Relaxed point defects in ZnSnN2 (Pna21)

Each is one defect in a periodic cell, named by the atoms that it adds and removes. Nearby atoms may have rearranged, and its site needn't be the most stable one. Unless it was free, the lattice is the bulk crystal's, which may come from another functional.

Sn in place of one N atom (N31Sn17Zn16, charge +4, atomic moments summing to 0.7 μB), loosely relaxed in r2SCAN+rVV10:
64
Lattice="-5.8305 -6.7124 5.4593 5.8305 -6.7124 5.4593 -5.8305 6.7124 5.4593" pbc="T T T"
Sn -0.335 -0.971 2.546
Zn -1.695 0.656 3.944
N -3.311 -5.806 4.736
N -0.469 -4.113 4.739
N -0.453 -0.761 4.689
N 2.445 -5.829 4.763
N -3.392 -2.458 4.776
N -3.378 0.969 4.819
Zn -5.337 -2.482 5.092
Sn -5.239 -5.857 5.368
Sn 0.492 -5.808 5.39
Sn 3.418 -4.145 5.382
Zn 0.492 -2.487 5.439
Sn -5.332 0.901 5.43
Zn -5.301 4.21 5.368
Sn -2.384 -4.125 5.472
Zn -2.516 -0.919 5.617
Sn -2.452 2.714 5.571
N -5.227 4.083 7.41
N 0.511 -9.179 7.511
N -2.445 -7.466 7.466
N -5.279 -5.866 7.47
N 0.384 -5.768 7.457
N 3.404 -4.165 7.492
N -2.489 -4.042 7.541
N 0.503 -2.457 7.465
N -2.385 -0.711 7.541
N -5.28 0.913 7.495
N 3.472 -7.406 7.572
N -2.337 2.596 7.594
Zn 2.234 -5.756 7.987
Sn -6.167 -4.01 8.003
Sn -0.516 -7.486 8.133
Sn 2.471 -9.154 8.151
Sn -3.346 -9.149 8.227
Zn -3.307 -5.785 8.178
Zn -0.511 -4.082 8.155
Sn -3.453 -2.335 8.242
Sn -6.201 -0.792 8.181
Sn -0.461 -0.796 8.21
Zn -3.358 0.936 8.178
Zn -6.293 2.528 8.177
N -6.382 -4.344 10.141
N -0.444 -7.51 10.216
N -3.291 -5.82 10.206
N -0.436 -4.135 10.172
N -9.2 -2.39 10.209
N -6.293 -0.831 10.246
N -0.447 -10.88 10.253
N -3.385 -9.138 10.283
N -3.382 -2.433 10.308
N -0.466 -0.814 10.282
Zn -2.362 -7.494 10.908
Sn -2.348 -4.117 10.896
Zn -8.231 -0.752 10.887
Zn -2.411 -0.739 10.919
Sn -5.158 -5.896 10.977
Zn -5.283 -2.412 10.965
N -2.309 -7.514 12.936
N -5.236 -5.846 13.022
N -2.371 -4.119 12.962
Sn -3.395 -9.13 13.608
Zn -3.259 -5.814 13.633
Zn -6.22 -4.168 13.623

Sn in place of one Zn atom (N32Sn17Zn15, charge +2), loosely relaxed in r2SCAN+rVV10:
64
Lattice="-5.8305 -6.7124 5.4593 5.8305 -6.7124 5.4593 -5.8305 6.7124 5.4593" pbc="T T T"
Sn -0.506 -0.841 2.737
N -0.451 -4.182 4.765
N -3.385 -2.521 4.782
N -0.484 -0.845 4.805
N -3.376 0.834 4.775
Sn -5.342 -2.513 5.443
Sn -5.291 -5.937 5.476
Sn 0.531 -5.867 5.457
Sn -2.359 -4.232 5.475
Sn 3.373 -4.208 5.475
Zn 0.488 -2.507 5.458
Zn -2.401 -0.804 5.467
Sn -5.296 0.904 5.475
Sn -2.394 2.528 5.46
Zn -5.353 4.198 5.455
N 0.457 -9.232 7.547
N -2.467 -7.536 7.499
N 3.391 -7.527 7.504
N -5.347 -5.86 7.533
N 0.495 -5.85 7.528
N -2.439 -4.199 7.535
N 3.406 -4.192 7.536
N -5.358 -2.502 7.514
N 0.466 -2.521 7.493
N -2.455 -0.836 7.498
N -5.343 0.847 7.537
N -2.431 2.511 7.53
N -5.365 4.193 7.494
Sn 2.425 -9.223 8.121
Sn -0.53 -7.517 8.127
Sn -3.433 -9.233 8.183
Zn -3.404 -5.868 8.195
Zn 2.441 -5.867 8.196
Zn -6.334 -4.23 8.215
Zn -0.475 -4.182 8.18
Sn -3.385 -2.513 8.236
Sn -6.378 -0.788 8.23
Sn -0.511 -0.839 8.176
Zn -3.388 0.84 8.18
Zn -6.305 2.533 8.185
N -0.474 -10.92 10.243
N -0.478 -7.533 10.246
N -3.379 -5.88 10.229
N -6.287 -4.182 10.234
N -0.474 -4.183 10.217
N -0.493 -0.846 10.247
N -9.206 0.838 10.222
N -3.371 0.821 10.219
N -3.386 -9.22 10.255
N -9.236 -2.511 10.264
N -3.408 -2.511 10.291
N -6.311 -0.843 10.284
Zn -2.489 -7.541 10.93
Sn -5.314 -5.873 10.92
Sn -2.398 -4.204 10.921
Zn -5.357 -2.522 10.933
Zn -8.275 -0.849 10.917
Zn -2.423 -0.835 10.923
N -2.452 -7.546 12.958
N -5.347 -5.863 12.991
N -2.423 -4.209 12.992
Zn -3.407 -5.869 13.64
Zn -6.329 -4.214 13.6
Sn -3.439 -9.228 13.657

Zn in place of one Sn atom (N80Sn39Zn41, charge -2), relaxed in r2SCAN+rVV10:
160
Lattice="0 13.4249 0 5.8305 6.7124 -10.9186 -11.6609 6.7124 -5.4593" pbc="T T T"
N -2.445 12.585 -14.328
N -5.334 14.291 -14.307
N -2.422 15.94 -14.3
N -5.37 17.62 -14.328
N -2.451 19.309 -14.328
N -5.351 20.985 -14.296
N -2.433 22.647 -14.299
N -5.374 24.318 -14.326
Sn -3.441 10.913 -13.651
Sn -6.324 12.637 -13.704
Zn -3.443 14.264 -13.689
Zn -6.292 15.904 -13.677
Zn -0.485 15.946 -13.655
Sn -3.433 17.611 -13.658
Sn -0.516 12.581 -13.647
Sn -6.346 19.296 -13.646
Sn -0.516 19.298 -13.639
Zn -3.402 20.977 -13.641
Zn -6.317 22.663 -13.644
Zn -0.484 22.654 -13.643
N -0.469 9.235 -11.599
N -3.403 10.909 -11.571
N 2.433 10.892 -11.557
N -6.326 12.57 -11.592
N -0.482 12.58 -11.571
N -3.374 14.253 -11.608
N 2.458 14.254 -11.6
N -6.301 15.957 -11.601
N -0.465 15.952 -11.604
N -3.399 17.627 -11.577
N 2.423 17.622 -11.567
N -6.32 19.291 -11.572
N -0.484 19.3 -11.567
N -3.386 20.967 -11.595
N 2.45 20.97 -11.6
N -6.303 22.653 -11.599
Sn -5.323 14.254 -10.951
Sn -2.403 9.228 -10.916
Sn 3.515 9.2 -10.922
Zn -5.363 10.912 -10.931
Zn 0.492 10.906 -10.92
Zn -8.262 12.586 -10.924
Zn -2.439 12.585 -10.923
Zn 3.4 12.567 -10.92
Sn 0.519 14.267 -10.924
Sn -2.407 15.938 -10.926
Sn 3.44 15.948 -10.918
Sn -8.232 15.951 -10.913
Zn -5.352 17.618 -10.921
Zn 0.484 17.625 -10.916
Zn -8.273 19.3 -10.918
Zn -2.433 19.294 -10.917
Zn 3.445 19.304 -10.924
Sn -5.325 20.972 -10.909
Sn 0.528 20.983 -10.909
Sn -8.242 22.653 -10.91
N 3.367 5.882 -8.87
N -5.375 10.898 -8.878
N 0.453 10.898 -8.876
N -8.29 12.59 -8.873
N -2.456 12.589 -8.875
N 3.374 12.593 -8.872
N -5.351 14.271 -8.864
N 0.48 14.271 -8.854
N -2.436 15.939 -8.85
N -5.372 17.62 -8.872
N 0.463 17.613 -8.871
N -8.291 19.305 -8.881
N -2.456 19.307 -8.871
N 0.476 7.562 -8.836
N -8.269 9.223 -8.846
N -2.443 9.224 -8.841
N 3.392 9.22 -8.841
N -8.27 15.938 -8.841
N 3.394 15.933 -8.846
N -5.356 20.981 -8.836
Zn -3.409 7.551 -8.178
Zn 2.438 7.553 -8.186
Zn -6.329 9.23 -8.171
Zn -0.492 9.23 -8.182
Sn -9.268 10.899 -8.171
Sn -3.442 10.909 -8.181
Sn 2.398 10.898 -8.197
Sn -6.35 12.593 -8.197
Sn -0.516 12.589 -8.192
Zn -9.231 14.264 -8.181
Zn -3.405 14.266 -8.197
Zn 2.431 14.265 -8.189
Zn -6.317 15.941 -8.193
Zn -0.486 15.942 -8.192
Sn -9.274 17.625 -8.179
Sn -3.436 17.619 -8.186
Sn 2.409 17.626 -8.186
Sn -6.364 19.299 -8.172
Sn -0.517 19.298 -8.186
Zn -9.255 20.979 -8.124
N -3.376 14.258 -6.151
N 2.446 14.257 -6.152
N -0.463 15.942 -6.154
N 2.427 4.201 -6.116
N -0.484 5.868 -6.114
N -9.242 7.52 -6.141
N -3.385 7.547 -6.135
N 2.445 7.55 -6.137
N -6.309 9.244 -6.131
N -0.471 9.236 -6.138
N -9.222 10.916 -6.105
N -3.403 10.919 -6.11
N 2.422 10.915 -6.122
N -6.309 12.583 -6.123
N -0.488 12.576 -6.129
N -9.202 14.253 -6.136
N -6.285 15.946 -6.146
N -9.22 17.617 -6.11
N -3.391 17.628 -6.118
N -6.308 19.281 -6.104
Zn 0.481 4.187 -5.459
Sn -5.333 7.559 -5.457
Sn -8.293 9.168 -5.467
Zn -11.193 10.847 -5.467
Zn -5.365 10.903 -5.454
Zn -8.262 12.572 -5.458
Sn -11.142 14.262 -5.451
Sn -5.312 14.261 -5.457
Sn -8.224 15.945 -5.455
Sn -2.395 15.945 -5.453
Zn -5.341 17.618 -5.453
Zn -11.189 17.677 -5.462
Zn -8.311 19.341 -5.468
Zn -2.431 5.877 -5.449
Zn -11.139 7.546 -5.436
Sn 0.512 7.552 -5.445
Sn -2.408 9.234 -5.447
Zn 0.475 10.915 -5.445
Zn -2.423 12.59 -5.446
Sn 0.51 14.251 -5.449
N -5.359 4.183 -3.409
N 0.463 4.189 -3.424
N -2.45 5.874 -3.406
N -5.345 7.555 -3.381
N 0.476 7.561 -3.376
N -2.434 9.227 -3.376
N -5.357 10.908 -3.409
N 0.454 10.922 -3.411
N -2.435 12.601 -3.415
N -5.347 14.27 -3.384
N 0.482 14.273 -3.4
N -2.43 15.934 -3.39
Zn -0.467 2.501 -2.67
Sn -3.424 4.183 -2.705
Sn -0.511 5.866 -2.713
Zn -3.397 7.55 -2.726
Zn -0.477 9.248 -2.717
Sn -3.417 10.927 -2.719
Zn -3.39 14.262 -2.719
Sn -0.502 12.623 -2.631
N -0.425 2.502 -0.686
N -0.453 9.235 -0.676
N -0.476 5.867 -0.645
N -0.484 12.592 -0.606
